Relaxed surfaces of Sr2CaRh (Pnma)

Miller indices refer to the conventional cell with roughly a = 7.8 Å, b = 10.6 Å, c = 6.9 Å. A slab's termination, or an adsorbate's site, needn't be the most stable one. Unless it was free, the lattice is the bulk crystal's, which may come from another functional.

A (010) slab (8 Ca, 8 Rh and 16 Sr atoms), relaxed in r2SCAN:
32
Lattice="6.9756 0 0 0 7.8669 0 0 0 34.0869" pbc="T T F"
Sr 5.634 2.754 7.81
Sr 4.829 6.687 7.81
Ca 2.205 3.46 9.301
Ca 1.283 7.394 9.301
Rh 3.706 0.998 9.709
Rh 6.757 4.932 9.709
Sr 5.752 2.595 11.366
Sr 4.711 6.528 11.366
Sr 2.27 1.273 12.675
Sr 1.218 5.207 12.675
Rh 0.12 2.93 14.543
Rh 3.368 6.863 14.543
Ca 5.816 0.438 14.564
Ca 4.647 4.371 14.564
Sr 2.29 1.314 16.297
Sr 1.198 5.248 16.297
Sr 5.777 2.619 17.79
Sr 4.686 6.553 17.79
Rh 3.608 1.003 19.544
Ca 2.328 3.495 19.523
Rh 6.856 4.937 19.544
Ca 1.159 7.429 19.523
Sr 5.758 2.66 21.412
Sr 4.706 6.594 21.412
Sr 2.264 1.339 22.721
Sr 1.224 5.272 22.721
Rh 0.219 2.935 24.378
Rh 3.269 6.869 24.378
Ca 5.693 0.473 24.786
Ca 4.77 4.407 24.786
Sr 2.146 1.18 26.277
Sr 1.341 5.113 26.277

A (111) slab (20 Ca, 20 Rh and 40 Sr atoms), relaxed in r2SCAN:
80
Lattice="10.5141 0 0 4.6279 11.3319 0 0 0 37.8339" pbc="T T F"
Sr 1.692 1.775 7.739
Sr 8.663 5.086 7.653
Ca 7.147 8.864 7.889
Sr 13.736 10.436 8.503
Rh 9.531 2.804 9.21
Ca 6.665 2.213 9.413
Sr 4.97 5.891 9.422
Ca 10.623 8.148 9.466
Rh 3.773 2.854 9.622
Sr 12.013 4.708 9.724
Rh 7.891 7.551 9.988
Rh 13.271 8.055 10.366
Sr 8.549 11.24 10.629
Ca 10.712 1.497 11.336
Sr 8.598 4.951 11.441
Sr 5.408 8.913 11.524
Sr 12.333 10.399 12.224
Sr 4.08 3.103 12.45
Ca 12.875 6.62 12.736
Sr 9.056 8.223 13.095
Rh 5.006 0.279 13.539
Rh 10.11 0.388 13.869
Sr 7.639 2.168 13.996
Ca 6.03 5.805 14.24
Ca 6.95 11.281 14.371
Sr 11.16 3.563 14.498
Rh 8.744 5.498 14.765
Rh 3.34 5.391 15.028
Sr 3.997 8.869 15.362
Ca 10.655 10.507 15.9
Sr 4.308 2.714 16.222
Sr 11.218 6.719 16.277
Sr 7.68 8.013 16.921
Sr 9.944 0.719 17.027
Ca 8.216 4.201 17.236
Sr 4.4 5.941 17.864
Rh 5.024 9.346 18.266
Rh 10.118 9.266 18.405
Sr 7.68 11.178 18.661
Ca 1.456 3.422 18.799
Ca 12.833 8.939 19.035
Sr 6.609 1.182 19.173
Rh 4.171 3.095 19.429
Rh 9.265 3.014 19.568
Sr 9.889 6.42 19.97
Ca 6.073 8.16 20.598
Sr 10.231 0.31 20.807
Sr 6.609 4.347 20.913
Sr 3.071 5.641 21.557
Sr 9.981 9.646 21.612
Ca 3.634 1.854 21.933
Sr 10.292 3.492 22.472
Rh 10.949 6.97 22.806
Rh 5.545 6.863 23.069
Sr 13.643 8.798 23.336
Ca 7.339 1.08 23.463
Ca 8.259 6.556 23.594
Sr 6.65 10.193 23.837
Rh 10.065 0.641 23.965
Rh 4.655 0.75 24.295
Sr 5.233 4.138 24.739
Ca 11.928 5.74 25.098
Sr 10.209 9.257 25.384
Sr 1.956 1.961 25.61
Sr 8.881 3.448 26.31
Sr 5.69 7.41 26.393
Ca 14.091 10.864 26.498
Sr 5.74 1.121 27.205
Rh 11.532 4.305 27.467
Rh 6.398 4.81 27.846
Sr 12.79 7.653 28.11
Rh 10.516 9.507 28.212
Ca 3.666 4.213 28.368
Sr 9.319 6.47 28.411
Ca 7.624 10.148 28.421
Rh 4.758 9.557 28.624
Sr 11.067 1.925 29.331
Ca 7.142 3.496 29.945
Sr 12.597 10.586 30.095
Sr 5.626 7.274 30.181
